Relaxed structures: Si0.59375Ge0.40625/Si0.78125Ge0.21875 on Si0.75Ge0.25(001)

Each layer is strained to the substrate's lattice, and an alloy is one quasirandom cell.

A superlattice of the two layers (Ge27Si69), relaxed in r2SCAN:
96
Lattice="7.7584 0 0 0 7.7584 0 0 0 32.9954" pbc="T T T"
Ge 7.753 0.006 0.715
Si 3.883 3.878 0.696
Ge 7.755 3.872 0.701
Ge 3.885 7.757 0.711
Si 1.939 0.003 2.106
Si 1.966 3.875 2.072
Si 5.792 3.893 2.073
Si 5.82 7.743 2.115
Si 1.946 1.948 3.443
Si 1.926 5.809 3.42
Si 5.832 5.804 3.444
Ge 5.811 1.953 3.478
Si 3.839 1.945 4.844
Si 0.038 1.972 4.822
Si 0.013 5.783 4.787
Ge 3.867 5.813 4.828
Si 3.861 0.026 6.19
Si 0.041 3.888 6.188
Si 3.839 3.854 6.211
Ge 0.016 7.748 6.165
Ge 5.822 3.875 7.542
Ge 5.791 0.004 7.573
Si 1.937 3.879 7.598
Ge 1.965 7.758 7.629
Si 1.92 1.974 8.989
Ge 5.841 1.95 9.012
Si 1.973 5.784 8.983
Ge 5.782 5.808 9.005
Si 0.032 1.949 10.376
Ge 3.846 1.976 10.41
Ge 0.036 5.812 10.368
Si 3.841 5.783 10.403
Ge 0.021 0.027 11.783
Ge 0.014 3.854 11.804
Si 3.864 3.909 11.818
Ge 3.859 7.727 11.801
Si 1.93 0.004 13.214
Si 1.959 3.877 13.205
Si 5.799 3.903 13.157
Si 5.829 7.736 13.157
Ge 5.813 1.938 14.532
Si 1.909 5.819 14.542
Si 5.85 5.821 14.519
Si 1.945 1.94 14.564
Si 0.013 1.947 15.921
Si 3.866 1.915 15.922
Ge 3.884 5.847 15.893
Si 7.754 5.813 15.916
Si 3.885 0.023 17.3
Si 7.753 0.002 17.259
Ge 3.884 3.858 17.305
Si 7.755 3.878 17.283
Si 1.928 0.023 18.612
Si 5.832 0.005 18.642
Si 1.912 3.859 18.654
Si 5.848 3.878 18.675
Si 1.926 1.926 19.997
Si 5.833 1.932 20.01
Ge 1.933 5.834 20.007
Si 5.828 5.829 20.011
Si 3.876 1.91 21.333
Si 0.005 1.932 21.37
Si 3.901 5.85 21.372
Si 7.738 5.829 21.392
Si 3.883 0.013 22.737
Si 7.756 0.006 22.735
Si 0.022 3.876 22.714
Ge 3.857 3.868 22.715
Si 1.932 0.02 24.081
Si 5.827 0.025 24.087
Si 1.911 3.86 24.107
Ge 5.85 3.856 24.116
Si 1.906 1.93 25.457
Si 5.852 1.906 25.481
Ge 1.931 5.828 25.483
Ge 5.827 5.857 25.51
Ge 3.878 1.908 26.823
Si 0.001 1.926 26.856
Si 0.006 5.83 26.908
Si 3.873 5.847 26.877
Si 0.003 0.011 28.246
Ge 3.883 3.891 28.241
Si 7.755 3.865 28.22
Si 3.876 7.746 28.248
Si 1.942 0.026 29.59
Si 5.816 0 29.599
Si 1.911 3.85 29.591
Si 5.848 3.876 29.61
Si 1.942 1.94 30.964
Si 5.817 1.938 30.956
Ge 1.934 5.816 30.957
Si 5.825 5.818 30.958
Si 7.754 1.933 32.297
Si 3.884 1.962 32.317
Si 3.902 5.794 32.325
Si 7.736 5.823 32.324
